Relaxed crystal structures

MgRu3Sb3 (P-6m2), relaxed in r2SCAN+rVV10:
{"group": "P-6m2", "cell": {"a": 4.168, "c": 8.505}, "sites": [["Mg", "1a", 0, 0, 0], ["Ru", "1c", "1/3", "2/3", 0], ["Ru", "2h", "1/3", "2/3", 0.3386], ["Sb", "1b", 0, 0, 0.5], ["Sb", "2i", "2/3", "1/3", 0.2013]]}

MgRu3Sb3 (Ia-3d), relaxed in r2SCAN+rVV10:
{"group": "Ia-3d", "cell": {"a": 12.59}, "sites": [["Mg", "16a", 0, 0, 0], ["Sb", "48f", 0.0045, 0, 0.25], ["Ru", "48g", 0.125, 0.3744, 0.8756]]}

RuSb (Pnma), no spin, relaxed in r2SCAN+rVV10:
{"group": "Pnma", "cell": {"a": 5.885, "b": 3.78, "c": 6.58}, "sites": [["Ru", "4c", 0.0059, 0.25, 0.2064], ["Sb", "4c", 0.1997, 0.25, 0.5813]]}

MgRu3Sb3 (P-4), relaxed in r2SCAN+rVV10:
{"group": "P-4", "cell": {"a": 6.049, "c": 14.59}, "sites": [["Ru", "1a", 0, 0, 0], ["Ru", "2e", 0, 0, 0.3153], ["Ru", "1d", 0.5, 0.5, 0.5], ["Ru", "2f", 0.5, 0.5, 0.1735], ["Ru", "2g", 0, 0.5, 0.068], ["Ru", "2g", 0, 0.5, 0.4478], ["Ru", "2g", 0, 0.5, 0.7591], ["Sb", "4h", 0.3344, 0.2005, 0.0755], ["Mg", "4h", 0.2901, 0.3417, 0.3251], ["Sb", "4h", 0.1752, 0.283, 0.578], ["Sb", "4h", 0.2358, 0.1623, 0.811]]}

MgRu3Sb3 (Pm), relaxed in r2SCAN+rVV10:
{"group": "Pm", "cell": {"a": 6.086, "b": 6.324, "c": 13.4, "beta": 89.61}, "sites": [["Ru", "2c", 0, 0.2498, 0], ["Sb", "1a", 0.7338, 0, 0.0926], ["Sb", "1b", 0.6739, 0.5, 0.0741], ["Sb", "2c", 0.1811, 0.2516, 0.18], ["Ru", "1a", 0.4968, 0, 0.2484], ["Ru", "1b", 0.4971, 0.5, 0.2488], ["Sb", "2c", 0.7824, 0.2516, 0.3502], ["Sb", "1a", 0.3018, 0, 0.423], ["Sb", "1b", 0.2958, 0.5, 0.4167], ["Ru", "2c", 0.026, 0.2523, 0.5158], ["Ru", "2c", 0.5398, 0.2547, 0.5314], ["Mg", "1a", 0.281, 0, 0.6409], ["Sb", "1b", 0.2843, 0.5, 0.6494], ["Sb", "1a", 0.7881, 0, 0.6466], ["Mg", "1b", 0.7922, 0.5, 0.6423], ["Ru", "2c", 0.0417, 0.2465, 0.7643], ["Ru", "2c", 0.5277, 0.2487, 0.7633], ["Sb", "1a", 0.2774, 0, 0.8865], ["Mg", "1b", 0.3156, 0.5, 0.9135], ["Mg", "1a", 0.7684, 0, 0.8769], ["Sb", "1b", 0.7902, 0.5, 0.8641]]}

MgRu3Sb3 (P21/c), relaxed in r2SCAN+rVV10:
{"group": "P2_1/c", "cell": {"a": 27.718, "b": 6.298, "c": 6.051, "beta": 84.39}, "sites": [["Ru", "4e", 0.0346, 0.1987, -0.0081], ["Sb", "4e", 0.0349, 0.5877, 0.1787], ["Ru", "4e", 0.1049, 0.8006, 0.9428], ["Sb", "4e", 0.1028, 0.4158, 0.758], ["Ru", "4e", 0.1717, 0.1985, -0.0688], ["Sb", "4e", 0.1745, 0.5898, 0.117], ["Ru", "4e", 0.2435, 0.8012, 0.8687], ["Sb", "4e", 0.2371, 0.4213, 0.6962], ["Sb", "4e", 0.3333, 0.5118, 0.3251], ["Mg", "4e", 0.3269, 0.5121, 0.8397], ["Ru", "4e", 0.3862, 0.249, 0.0531], ["Ru", "4e", 0.3919, 0.7514, 0.049], ["Sb", "4e", 0.444, 0.4934, 0.7776], ["Mg", "4e", 0.4507, 0.4954, 0.2743]]}

MgRu3Sb3 (P1), relaxed in r2SCAN+rVV10:
{"group": "P1", "cell": {"a": 6.103, "b": 6.32, "c": 32.703, "alpha": 87.22, "beta": 90.84, "gamma": 90}, "sites": [["Ru", "1a", 0, 0.25, 0], ["Ru", "1a", 0.0001, 0.7483, 0], ["Sb", "1a", 0.7217, 0.9903, 0.0348], ["Sb", "1a", 0.672, 0.4914, 0.0304], ["Sb", "1a", 0.1948, 0.2337, 0.0724], ["Sb", "1a", 0.1948, 0.7286, 0.0724], ["Ru", "1a", 0.5111, 0.9736, 0.1029], ["Ru", "1a", 0.5108, 0.4733, 0.1045], ["Sb", "1a", 0.8321, 0.2179, 0.1317], ["Sb", "1a", 0.8322, 0.7149, 0.1317], ["Sb", "1a", 0.3334, 0.9554, 0.1762], ["Sb", "1a", 0.3336, 0.4554, 0.1769], ["Ru", "1a", 0.0199, 0.1977, 0.2051], ["Ru", "1a", 0.0196, 0.6988, 0.2052], ["Sb", "1a", 0.7045, 0.9411, 0.2334], ["Sb", "1a", 0.7051, 0.4412, 0.2338], ["Sb", "1a", 0.2098, 0.18, 0.2781], ["Sb", "1a", 0.2084, 0.6799, 0.2784], ["Ru", "1a", 0.5282, 0.9223, 0.3071], ["Ru", "1a", 0.5285, 0.4233, 0.3073], ["Sb", "1a", 0.8464, 0.1658, 0.3345], ["Sb", "1a", 0.8465, 0.6658, 0.3354], ["Sb", "1a", 0.3524, 0.9036, 0.3803], ["Sb", "1a", 0.3522, 0.4054, 0.3804], ["Ru", "1a", 0.0356, 0.1479, 0.4061], ["Ru", "1a", 0.0349, 0.6478, 0.4078], ["Sb", "1a", 0.7352, 0.8899, 0.4437], ["Sb", "1a", 0.7354, 0.3873, 0.4437], ["Sb", "1a", 0.24, 0.1306, 0.475], ["Sb", "1a", 0.2386, 0.6298, 0.4781], ["Ru", "1a", 0.5165, 0.875, 0.5142], ["Ru", "1a", 0.5165, 0.3666, 0.5142], ["Ru", "1a", 0.9959, 0.8739, 0.5212], ["Ru", "1a", 0.9958, 0.364, 0.5212], ["Sb", "1a", 0.2541, 0.1069, 0.5695], ["Sb", "1a", 0.7509, 0.6073, 0.5679], ["Mg", "1a", 0.2577, 0.6075, 0.5666], ["Mg", "1a", 0.7487, 0.1074, 0.5675], ["Ru", "1a", 0.0068, 0.8436, 0.6157], ["Ru", "1a", 0.0068, 0.3469, 0.6157], ["Ru", "1a", 0.5063, 0.8445, 0.6152], ["Ru", "1a", 0.5063, 0.3464, 0.6152], ["Mg", "1a", 0.2599, 0.0833, 0.6637], ["Mg", "1a", 0.7601, 0.5833, 0.6636], ["Sb", "1a", 0.2595, 0.5833, 0.6636], ["Sb", "1a", 0.761, 0.0833, 0.6633], ["Ru", "1a", 0.0139, 0.8214, 0.7112], ["Ru", "1a", 0.0139, 0.3213, 0.7112], ["Ru", "1a", 0.5135, 0.8214, 0.7108], ["Ru", "1a", 0.5135, 0.3214, 0.7108], ["Sb", "1a", 0.2675, 0.0594, 0.7589], ["Sb", "1a", 0.7676, 0.5594, 0.7588], ["Mg", "1a", 0.2672, 0.5594, 0.7589], ["Mg", "1a", 0.7674, 0.0594, 0.7588], ["Ru", "1a", 0.0203, 0.7981, 0.8068], ["Ru", "1a", 0.0203, 0.2968, 0.8068], ["Ru", "1a", 0.5218, 0.7977, 0.8062], ["Ru", "1a", 0.5217, 0.2974, 0.8062], ["Mg", "1a", 0.2739, 0.0357, 0.8538], ["Mg", "1a", 0.7764, 0.5356, 0.854], ["Sb", "1a", 0.2727, 0.5356, 0.854], ["Sb", "1a", 0.7762, 0.0353, 0.855], ["Ru", "1a", 0.0379, 0.7753, 0.9039], ["Ru", "1a", 0.0379, 0.271, 0.9039], ["Ru", "1a", 0.5208, 0.7725, 0.9017], ["Ru", "1a", 0.5208, 0.2747, 0.9017], ["Sb", "1a", 0.2772, 0.0105, 0.9538], ["Mg", "1a", 0.3124, 0.5081, 0.9639], ["Mg", "1a", 0.7667, 0.012, 0.9481], ["Sb", "1a", 0.7883, 0.5131, 0.9441]]}

MgRu3Sb3 (Pm), relaxed in r2SCAN+rVV10:
{"group": "Pm", "cell": {"a": 6.435, "b": 6.296, "c": 30.927, "beta": 88.77}, "sites": [["Ru", "2c", 0, 0.2533, 0], ["Sb", "2c", 0.3561, 0.2539, 0.0389], ["Sb", "1a", 0.8501, 0, 0.0599], ["Sb", "1b", 0.8559, 0.5, 0.0626], ["Ru", "1a", 0.4838, 0, 0.1], ["Ru", "1b", 0.4855, 0.5, 0.1008], ["Sb", "1a", 0.1163, 0, 0.1351], ["Sb", "1b", 0.1205, 0.5, 0.1364], ["Sb", "2c", 0.6168, 0.2488, 0.1624], ["Ru", "2c", 0.9754, 0.2494, 0.198], ["Sb", "2c", 0.3327, 0.2502, 0.2345], ["Sb", "1a", 0.833, 0, 0.2606], ["Sb", "1b", 0.832, 0.5, 0.2604], ["Ru", "1a", 0.4665, 0, 0.296], ["Ru", "1b", 0.4667, 0.5, 0.2966], ["Sb", "1a", 0.101, 0, 0.3334], ["Sb", "1b", 0.0989, 0.5, 0.3333], ["Sb", "2c", 0.5962, 0.2481, 0.3578], ["Ru", "2c", 0.9499, 0.2485, 0.395], ["Sb", "2c", 0.3161, 0.2734, 0.4336], ["Sb", "1a", 0.7959, 0, 0.4578], ["Sb", "1b", 0.7944, 0.5, 0.455], ["Ru", "2c", 0.0389, 0.2529, 0.5013], ["Ru", "2c", 0.5507, 0.2537, 0.5028], ["Sb", "1a", 0.2901, 0, 0.5518], ["Mg", "1b", 0.2886, 0.5, 0.5504], ["Mg", "1a", 0.7916, 0, 0.5531], ["Sb", "1b", 0.7911, 0.5, 0.5559], ["Ru", "2c", 0.0385, 0.2489, 0.6016], ["Ru", "2c", 0.5344, 0.2494, 0.6023], ["Mg", "1a", 0.2806, 0, 0.6521], ["Sb", "1b", 0.2808, 0.5, 0.6519], ["Sb", "1a", 0.7807, 0, 0.652], ["Mg", "1b", 0.781, 0.5, 0.6524], ["Ru", "2c", 0.0252, 0.2498, 0.7014], ["Ru", "2c", 0.5256, 0.2498, 0.7017], ["Sb", "1a", 0.2698, 0, 0.7511], ["Mg", "1b", 0.27, 0.5, 0.7511], ["Mg", "1a", 0.7707, 0, 0.7513], ["Sb", "1b", 0.7705, 0.5, 0.7512], ["Ru", "2c", 0.0151, 0.2503, 0.8011], ["Ru", "2c", 0.5147, 0.25, 0.8009], ["Mg", "1a", 0.2596, 0, 0.8495], ["Sb", "1b", 0.2593, 0.5, 0.8505], ["Sb", "1a", 0.7629, 0, 0.8506], ["Mg", "1b", 0.7602, 0.5, 0.85], ["Ru", "2c", 0.0044, 0.2521, 0.9013], ["Ru", "2c", 0.5078, 0.249, 0.9006], ["Sb", "1a", 0.2396, 0, 0.9452], ["Mg", "1b", 0.2688, 0.5, 0.9525], ["Mg", "1a", 0.7332, 0, 0.9557], ["Sb", "1b", 0.7545, 0.5, 0.9489]]}

MgRu3Sb3 (Cm), relaxed in r2SCAN+rVV10:
{"group": "Cm", "cell": {"a": 142.523, "b": 3.185, "c": 6.103, "beta": 87.67}, "sites": [["Ru", "2a", 0, 0, 0], ["Sb", "2a", 0.5079, 0, 0.7132], ["Sb", "2a", 0.0166, 0, 0.1835], ["Ru", "2a", 0.5235, 0, 0.4911], ["Sb", "2a", 0.0302, 0, 0.8037], ["Sb", "2a", 0.5404, 0, 0.2947], ["Ru", "2a", 0.0469, 0, 0.9713], ["Sb", "2a", 0.5535, 0, 0.6501], ["Sb", "2a", 0.0637, 0, 0.1386], ["Ru", "2a", 0.5702, 0, 0.4491], ["Sb", "2a", 0.0768, 0, 0.7588], ["Sb", "2a", 0.587, 0, 0.2502], ["Ru", "2a", 0.0936, 0, 0.9274], ["Sb", "2a", 0.6001, 0, 0.605], ["Sb", "2a", 0.1104, 0, 0.0949], ["Ru", "2a", 0.6169, 0, 0.4052], ["Sb", "2a", 0.1235, 0, 0.7153], ["Sb", "2a", 0.6337, 0, 0.2055], ["Ru", "2a", 0.1403, 0, 0.883], ["Sb", "2a", 0.6468, 0, 0.5603], ["Sb", "2a", 0.157, 0, 0.0512], ["Ru", "2a", 0.6636, 0, 0.3611], ["Sb", "2a", 0.1701, 0, 0.6716], ["Sb", "2a", 0.6803, 0, 0.1606], ["Ru", "2a", 0.1869, 0, 0.8388], ["Sb", "2a", 0.6934, 0, 0.5156], ["Sb", "2a", 0.2037, 0, 0.0079], ["Ru", "2a", 0.7103, 0, 0.3171], ["Sb", "2a", 0.2167, 0, 0.6276], ["Sb", "2a", 0.727, 0, 0.1166], ["Ru", "2a", 0.2333, 0, 0.7945], ["Sb", "2a", 0.7411, 0, 0.4781], ["Sb", "2a", 0.2492, 0, 0.983], ["Ru", "2a", 0.7575, 0, 0.249], ["Ru", "2a", 0.7586, 0, 0.7127], ["Mg", "2a", 0.2694, 0, 0.969], ["Sb", "2a", 0.2699, 0, 0.4646], ["Ru", "2a", 0.7804, 0, 0.2051], ["Ru", "2a", 0.7804, 0, 0.7096], ["Sb", "2a", 0.2915, 0, 0.9453], ["Mg", "2a", 0.2914, 0, 0.4462], ["Ru", "2a", 0.8023, 0, 0.1852], ["Ru", "2a", 0.8023, 0, 0.6847], ["Mg", "2a", 0.3133, 0, 0.9248], ["Sb", "2a", 0.3133, 0, 0.4249], ["Ru", "2a", 0.8242, 0, 0.1645], ["Ru", "2a", 0.8242, 0, 0.6646], ["Sb", "2a", 0.3352, 0, 0.9041], ["Mg", "2a", 0.3352, 0, 0.4042], ["Ru", "2a", 0.8462, 0, 0.1439], ["Ru", "2a", 0.8462, 0, 0.6437], ["Mg", "2a", 0.3571, 0, 0.8834], ["Sb", "2a", 0.3571, 0, 0.3834], ["Ru", "2a", 0.8681, 0, 0.123], ["Ru", "2a", 0.8681, 0, 0.623], ["Sb", "2a", 0.379, 0, 0.8626], ["Mg", "2a", 0.379, 0, 0.3626], ["Ru", "2a", 0.89, 0, 0.1021], ["Ru", "2a", 0.89, 0, 0.6022], ["Mg", "2a", 0.401, 0, 0.8418], ["Sb", "2a", 0.401, 0, 0.3419], ["Ru", "2a", 0.9119, 0, 0.0813], ["Ru", "2a", 0.9119, 0, 0.5815], ["Sb", "2a", 0.4229, 0, 0.8211], ["Mg", "2a", 0.4229, 0, 0.3211], ["Ru", "2a", 0.9339, 0, 0.0607], ["Ru", "2a", 0.9338, 0, 0.561], ["Mg", "2a", 0.4448, 0, 0.7997], ["Sb", "2a", 0.4447, 0, 0.3004], ["Ru", "2a", 0.9558, 0, 0.0394], ["Ru", "2a", 0.9557, 0, 0.5381], ["Sb", "2a", 0.4666, 0, 0.7815], ["Mg", "2a", 0.4667, 0, 0.2759], ["Ru", "2a", 0.9781, 0, 0.0211], ["Ru", "2a", 0.9774, 0, 0.5162], ["Mg", "2a", 0.4881, 0, 0.7546], ["Sb", "2a", 0.4888, 0, 0.265]]}

MgRu3Sb3 (P2/m), relaxed in r2SCAN+rVV10:
{"group": "P2/m", "cell": {"a": 6.485, "b": 6.329, "c": 30.908, "beta": 87.53}, "sites": [["Ru", "2i", 0, 0.2502, 0], ["Sb", "4o", 0.3536, 0.2504, 0.0359], ["Sb", "2m", 0.8506, 0, 0.0622], ["Sb", "2n", 0.8494, 0.5, 0.0621], ["Ru", "2m", 0.4812, 0, 0.0975], ["Ru", "2n", 0.481, 0.5, 0.098], ["Sb", "2m", 0.1124, 0, 0.1352], ["Sb", "2n", 0.1099, 0.5, 0.1351], ["Sb", "4o", 0.6071, 0.249, 0.1589], ["Ru", "4o", 0.9555, 0.2484, 0.1966], ["Sb", "4o", 0.3185, 0.273, 0.2339], ["Sb", "2m", 0.7923, 0, 0.2584], ["Sb", "2n", 0.7989, 0.5, 0.26], ["Ru", "4o", 0.0427, 0.2439, 0.3], ["Ru", "4o", 0.5406, 0.2469, 0.3024], ["Sb", "2m", 0.2783, 0, 0.3524], ["Mg", "2n", 0.2763, 0.5, 0.3495], ["Mg", "2m", 0.7832, 0, 0.3531], ["Mg", "2n", 0.7844, 0.5, 0.3545], ["Ru", "4o", 0.0271, 0.2467, 0.4015], ["Ru", "4o", 0.5147, 0.2484, 0.4019], ["Mg", "2m", 0.2603, 0, 0.451], ["Sb", "2n", 0.2593, 0.5, 0.4503], ["Sb", "2m", 0.761, 0, 0.4499], ["Mg", "2n", 0.7617, 0.5, 0.4492], ["Ru", "2k", 0, 0.2505, 0.5], ["Ru", "2l", 0.5, 0.2508, 0.5]]}

Mg5Ru8Sb3 (Pm-3m), no spin, relaxed in r2SCAN+rVV10:
{"group": "Pm-3m", "cell": {"a": 6.231}, "sites": [["Mg", "1a", 0, 0, 0], ["Sb", "3c", 0, 0.5, 0.5], ["Mg", "1b", 0.5, 0.5, 0.5], ["Mg", "3d", 0.5, 0, 0], ["Ru", "8g", 0.2523, 0.2523, 0.2523]]}

MgRu3Sb3 (P2/m), relaxed in r2SCAN+rVV10:
{"group": "P2/m", "cell": {"a": 6.155, "b": 6.286, "c": 32.29, "beta": 90.21}, "sites": [["Ru", "2i", 0, 0.2494, 0], ["Sb", "2m", 0.6836, 0, 0.0289], ["Sb", "2n", 0.685, 0.5, 0.0285], ["Sb", "4o", 0.184, 0.249, 0.074], ["Ru", "2m", 0.5008, 0, 0.1027], ["Ru", "2n", 0.5031, 0.5, 0.1018], ["Sb", "4o", 0.8174, 0.2486, 0.1327], ["Sb", "2m", 0.3243, 0, 0.1774], ["Sb", "2n", 0.3092, 0.5, 0.1728], ["Ru", "4o", -0.0039, 0.2585, 0.2074], ["Sb", "2m", 0.7498, 0, 0.2568], ["Sb", "2n", 0.667, 0.5, 0.2337], ["Mg", "2m", 0.2546, 0, 0.26], ["Sb", "2n", 0.2064, 0.5, 0.2649], ["Ru", "4o", 0.9925, 0.2404, 0.3082], ["Ru", "4o", 0.5127, 0.2676, 0.303], ["Mg", "2m", 0.739, 0, 0.3555], ["Sb", "2n", 0.7522, 0.5, 0.3561], ["Sb", "2m", 0.2514, 0, 0.3549], ["Mg", "2n", 0.2492, 0.5, 0.3558], ["Ru", "4o", 0.9985, 0.2483, 0.4034], ["Ru", "4o", 0.4974, 0.2501, 0.4033], ["Sb", "2m", 0.7496, 0, 0.4518], ["Mg", "2n", 0.7498, 0.5, 0.4517], ["Mg", "2m", 0.2495, 0, 0.4518], ["Sb", "2n", 0.2474, 0.5, 0.4518], ["Ru", "2k", 0, 0.2497, 0.5], ["Ru", "2l", 0.5, 0.2504, 0.5]]}

MgRu3Sb3 (P2/m), relaxed in r2SCAN+rVV10:
{"group": "P2/m", "cell": {"a": 6.409, "b": 6.268, "c": 31.048, "beta": 88.82}, "sites": [["Ru", "2i", 0, 0.25, 0], ["Sb", "4o", 0.3586, 0.2506, 0.0362], ["Sb", "2m", 0.8576, 0, 0.0624], ["Sb", "2n", 0.8544, 0.5, 0.0619], ["Ru", "2m", 0.4932, 0, 0.0971], ["Ru", "2n", 0.4926, 0.5, 0.0982], ["Sb", "2m", 0.1255, 0, 0.1363], ["Sb", "2n", 0.1194, 0.5, 0.1346], ["Sb", "4o", 0.6033, 0.2474, 0.1622], ["Ru", "4o", 0.9853, 0.2532, 0.1989], ["Sb", "2m", 0.774, 0, 0.2552], ["Sb", "2n", 0.7696, 0.5, 0.2523], ["Mg", "2m", 0.2851, 0, 0.241], ["Sb", "2n", 0.2696, 0.5, 0.2479], ["Ru", "4o", 1.0189, 0.2537, 0.2989], ["Ru", "4o", 0.5207, 0.2578, 0.2997], ["Mg", "2m", 0.7642, 0, 0.3514], ["Sb", "2n", 0.7657, 0.5, 0.3545], ["Sb", "2m", 0.2639, 0, 0.3513], ["Mg", "2n", 0.263, 0.5, 0.3509], ["Ru", "4o", 0.011, 0.2487, 0.4004], ["Ru", "4o", 0.5085, 0.249, 0.4008], ["Sb", "2m", 0.755, 0, 0.4505], ["Mg", "2n", 0.7552, 0.5, 0.451], ["Mg", "2m", 0.2547, 0, 0.4507], ["Sb", "2n", 0.2544, 0.5, 0.4504], ["Ru", "2k", 0, 0.2498, 0.5], ["Ru", "2l", 0.5, 0.25, 0.5]]}

MgRu3Sb3 (P61), relaxed in r2SCAN+rVV10:
{"group": "P6_1", "cell": {"a": 7.065, "c": 17.942}, "sites": [["Mg", "6a", 0.0411, 0.3021, 0], ["Ru", "6a", 0.0708, 0.8985, 0.2207], ["Ru", "6a", 0.1615, 0.5922, 0.7401], ["Ru", "6a", 0.3326, 0.6689, 0.2401], ["Sb", "6a", 0.0414, 0.6438, 0.3522], ["Sb", "6a", 0.0776, 0.5997, 0.1194], ["Sb", "6a", 0.1081, 0.2576, 0.2725]]}
